Relaxed structures: Amm2 La4O4Se3(110) on R-3m RbErS2(10-11)

1 cell of La4O4Se3(110) on 4 of RbErS2(10-11), with [1-10] along [2-31-1]; the film is strained by +3.1% and −4.1% in the plane and +0.8% along its normal. The learned potential PET-MAD placed the film on the substrate, for up to three pairs of terminations. DFT then relaxed up to 6 Å on each side of the interface, with the rest of the substrate held and the rest of the film rigid, and the same atoms of each slab alone.

The interface (24 Er, 40 La, 40 O, 24 Rb, 48 S and 30 Se atoms), relaxed in r2SCAN+rVV10:
206
Lattice="-5.9989 -7.6954 0 9.9982 -7.6954 0 0 0 53.76" pbc="T T F"
Rb -2.025 -10.581 6.791
Rb 5.974 -10.581 6.791
S -3.969 -8.276 7.781
S -0.029 -8.337 7.822
S 4.029 -8.276 7.781
S 7.97 -8.337 7.822
Er 3.987 -14.689 8.896
Er 1.987 -6.993 8.896
Er -1.989 -6.935 8.937
Er 6.01 -6.935 8.937
S 5.982 -12.836 9.61
S 3.983 -5.141 9.61
S 2.016 -12.897 9.673
S 0.016 -5.201 9.673
Rb 3.952 -10.393 10.34
Rb 1.953 -2.698 10.34
Rb 0.048 -10.411 10.366
Rb -1.951 -2.716 10.366
S -2.01 -7.902 11.393
S 2.011 -7.898 11.384
S 5.989 -7.902 11.393
S 0.012 -0.203 11.384
Er -4.001 -6.172 12.23
Er 0.004 -6.192 12.24
Er 3.998 -6.172 12.23
Er 8.002 -6.192 12.24
S 0 -12.264 13.187
S 3.999 -12.264 13.187
S -2 -4.569 13.187
S 2 -4.569 13.187
Rb -2 -9.774 13.977
Rb 2 -9.774 13.977
Rb 5.999 -9.774 13.977
Rb 0 -2.078 13.977
S -3.999 -7.284 14.767
S 0 -7.284 14.767
S 3.999 -7.284 14.767
S 7.999 -7.284 14.767
Er 3.999 -13.362 15.689
Er -2 -5.666 15.689
Er 2 -5.666 15.689
Er 5.999 -5.666 15.689
S 2 -11.744 16.612
S 5.999 -11.744 16.612
S 0 -4.049 16.612
S 3.999 -4.049 16.612
Rb 0 -9.254 17.401
Rb 3.999 -9.254 17.401
Rb 7.999 -9.254 17.401
Rb 2 -1.559 17.401
S 3.999 -14.46 18.191
S -2 -6.764 18.191
S 2 -6.764 18.191
S 5.999 -6.764 18.191
Er 2 -12.842 19.114
Er -3.999 -5.147 19.114
Er 0 -5.147 19.114
Er 3.999 -5.147 19.114
S 0 -11.225 20.036
S 3.999 -11.225 20.036
S -2 -3.529 20.036
S 2 -3.529 20.036
Rb -2 -8.735 20.826
Rb 2 -8.735 20.826
Rb 5.999 -8.735 20.826
Rb 0 -1.039 20.826
S -3.999 -6.245 21.616
S 0 -6.245 21.616
S 3.999 -6.245 21.616
S 7.999 -6.245 21.616
Er 3.973 -12.35 22.481
Er -1.941 -4.636 22.535
Er 5.959 -4.595 22.533
Er 2.005 -4.61 22.626
S 5.978 -10.648 23.306
S -1.996 -10.729 23.497
S 1.996 -10.719 23.471
S 0.013 -3.035 23.575
Rb 3.875 -8.187 24.233
Rb 8.057 -8.177 24.159
Rb -3.892 -8.227 24.399
Rb -0.079 -8.138 24.391
S 4.025 -13.391 25.029
S 6.016 -5.704 25.012
S -2.018 -5.628 25.094
S 1.959 -5.725 25.213
Er 6.006 -11.675 25.634
Er 1.999 -11.828 25.913
Er 3.951 -4.165 26.16
Er -0.022 -4.07 26.212
S 7.798 -10.047 26.706
S 0.118 -10.092 26.84
S 4.086 -10.277 26.9
S 2.082 -2.506 26.958
Rb 5.58 -7.51 27.343
Rb -0.003 -0.203 27.534
O 4.248 -4.624 28.258
Se 1.624 -13.218 28.668
La 2.085 -9.03 28.68
Se -0.926 -4.898 29.039
La -1.637 -10.229 29.238
La 6.652 -10.184 29.381
O 2.36 -6.951 29.39
O -5.193 -6.888 29.717
Se 2.897 -11.637 30.044
O 0.358 -9.021 30.206
La 4.306 -5.958 30.213
O 8.202 -9.099 30.378
La -3.425 -6.077 30.542
Se 1.607 -2.824 30.642
La 3.085 -14.67 31.147
Se 4.162 -9.116 31.089
La 0.807 -6.741 31.116
O 4.904 -3.846 31.136
O 6.689 -11.462 31.198
Se -3.007 -8.832 31.743
La 0.842 -10.421 32.149
O 2.842 -5.956 32.089
La -1.177 -2.895 32.11
O 4.963 -13.602 32.296
Se 6.133 -7.18 32.549
O 1.108 -8.2 32.986
La 5.224 -11.409 33.068
Se -1.614 -6.083 33.118
La 3.391 -3.854 33.083
O -0.571 -0.784 33.089
Se 1.555 -13.175 33.62
La 3.222 -7.478 33.926
O -0.651 -10.452 33.997
O 7.293 -10.529 33.962
La -4.631 -7.329 34.088
Se 0.542 -4.169 34.415
O 5.549 -12.774 34.922
Se 2.805 -10.599 34.933
La 7.869 -8.408 34.926
La -0.332 -8.267 34.917
O 3.857 -5.311 34.927
Se 1.969 -2.406 35.46
O 1.732 -7.391 35.83
La -2.337 -4.333 35.803
O 3.815 -15.024 35.873
La -0.189 -11.869 35.904
Se 4.981 -8.736 36.274
La 4.106 -12.834 36.776
O 8.295 -9.877 36.786
O -0.011 -9.645 36.781
Se -2.755 -7.471 36.792
La 2.309 -5.28 36.785
Se 6.407 -6.973 37.319
O 6.17 -11.957 37.689
La 2.101 -8.9 37.662
O 4.254 -4.201 37.733
La 0.25 -1.045 37.763
Se -0.579 -5.607 38.134
O 4.428 -14.212 38.64
La 6.747 -9.847 38.644
La -1.454 -9.705 38.635
O 2.735 -6.749 38.645
Se 1.683 -12.038 38.651
Se 0.847 -3.845 39.178
O 0.61 -8.829 39.548
La -3.458 -5.772 39.521
O 8.692 -8.768 39.592
La 4.689 -5.612 39.622
Se 3.86 -10.175 39.993
La 2.985 -14.272 40.494
O 7.174 -11.316 40.505
O -1.132 -11.084 40.499
Se -3.876 -8.909 40.51
La 1.187 -6.718 40.504
Se 5.286 -8.412 41.038
O 5.049 -13.396 41.408
La 0.98 -10.339 41.38
O 3.133 -5.639 41.451
La -0.899 -2.482 41.509
Se -1.7 -7.048 41.881
La 5.621 -11.232 42.335
O 1.627 -8.228 42.31
Se 6.568 -5.869 42.276
La 3.408 -3.426 42.309
O 9.319 -7.958 42.454
Se -0.324 -5.288 42.915
O -0.581 -10.314 43.154
La -4.559 -7.157 43.225
La 3.583 -7.131 43.245
O 7.554 -10.182 43.336
Se 2.769 -11.608 43.617
O 5.957 -12.71 44.148
O 3.662 -4.81 44.236
La 7.746 -8.04 44.273
La 0.088 -8.32 44.45
Se 1.194 -2.673 44.459
Se 4.039 -9.815 44.736
La -0.031 -11.878 44.887
O 2.009 -7.04 44.955
O 3.889 -14.774 45.319
La -2.055 -3.997 45.3
O 0.308 -10.019 45.813
Se -2.646 -7.861 45.934
La 2.338 -5.272 45.905
La 4.569 -12.454 45.984
O 8.458 -9.457 46.075
Se 5.405 -6.938 46.056
La 0.332 -1.012 46.654
O 6.351 -11.86 46.8
Se -0.943 -6.458 46.943

The strained slab of Amm2 La4O4Se3(110) alone (40 La, 40 O and 30 Se atoms), relaxed in r2SCAN+rVV10:
110
Lattice="-5.9989 -7.6954 0 9.9982 -7.6954 0 0 0 32" pbc="T T F"
Se 1.021 -12.277 6.843
O 4.052 -4.498 6.798
La 2.208 -9.117 7.053
Se -0.994 -4.771 7.5
La -1.568 -10.31 7.585
La 6.762 -10.239 7.588
O 2.326 -7.048 7.602
O -5.248 -6.956 7.862
Se 2.966 -11.722 8.136
O 0.476 -9.05 8.404
La 4.32 -5.981 8.4
O 8.168 -9.123 8.601
La -3.506 -6.098 8.706
Se 1.621 -2.727 8.857
Se 4.328 -9.038 9.223
La 9.094 -7.016 9.28
La 0.788 -6.73 9.333
O 6.6 -11.424 9.388
O 4.903 -3.818 9.485
Se -2.962 -8.768 9.989
O 2.805 -5.958 10.3
La -1.178 -2.938 10.338
La 0.879 -10.476 10.416
O 4.921 -13.592 10.464
Se 6.157 -7.147 10.746
O 1.114 -8.225 11.182
La 5.208 -11.401 11.281
Se -1.638 -6.068 11.34
La 3.375 -3.844 11.294
O -0.573 -0.792 11.277
Se 1.599 -13.177 11.841
La 3.219 -7.462 12.125
O -0.634 -10.451 12.217
O 7.274 -10.529 12.164
La -4.656 -7.322 12.277
Se 0.535 -4.165 12.619
O 5.541 -12.77 13.125
Se 2.797 -10.596 13.136
La 7.861 -8.405 13.13
La -0.34 -8.263 13.12
O 3.849 -5.307 13.13
Se 1.961 -2.403 13.664
O 1.724 -7.387 14.034
La -2.344 -4.33 14.007
O 3.807 -15.021 14.077
La -0.196 -11.865 14.107
Se 4.973 -8.732 14.478
La 4.099 -12.83 14.979
O 8.288 -9.874 14.99
O -0.018 -9.641 14.984
Se -2.762 -7.467 14.996
La 2.301 -5.276 14.989
Se 6.4 -6.97 15.523
O 6.163 -11.954 15.893
La 2.094 -8.896 15.866
O 4.247 -4.197 15.936
La 0.243 -1.042 15.966
Se -0.586 -5.604 16.337
O 4.42 -14.208 16.843
La 6.74 -9.843 16.848
La -1.461 -9.701 16.839
O 2.728 -6.745 16.849
Se 1.676 -12.034 16.855
Se 0.84 -3.841 17.382
La -3.466 -5.768 17.725
O 0.603 -8.825 17.752
O 8.685 -8.764 17.795
La 4.681 -5.608 17.826
Se 3.852 -10.171 18.196
La 2.977 -14.268 18.698
O 7.166 -11.312 18.708
O -1.14 -11.08 18.703
Se -3.884 -8.906 18.714
La 1.18 -6.715 18.707
Se 5.279 -8.408 19.241
O 5.042 -13.392 19.611
La 0.973 -10.335 19.584
O 3.125 -5.636 19.654
La -0.906 -2.478 19.712
Se -1.707 -7.045 20.084
La 5.614 -11.228 20.538
O 1.619 -8.224 20.514
Se 6.561 -5.865 20.48
La 3.4 -3.423 20.513
O 9.312 -7.954 20.657
Se -0.331 -5.284 21.119
O -0.588 -10.31 21.358
La -4.567 -7.153 21.428
La 3.576 -7.127 21.449
O 7.547 -10.178 21.54
Se 2.762 -11.604 21.821
O 5.95 -12.707 22.352
O 3.654 -4.806 22.439
La 7.739 -8.037 22.477
La 0.081 -8.316 22.654
Se 1.186 -2.669 22.662
Se 4.031 -9.811 22.94
La -0.038 -11.874 23.091
O 2.002 -7.036 23.159
O 3.881 -14.77 23.522
La -2.063 -3.993 23.503
O 0.301 -10.015 24.016
Se -2.653 -7.857 24.137
La 2.331 -5.269 24.109
La 4.562 -12.451 24.188
O 8.451 -9.454 24.279
Se 5.398 -6.934 24.259
La 0.325 -1.009 24.857
O 6.344 -11.856 25.003
Se -0.95 -6.454 25.146
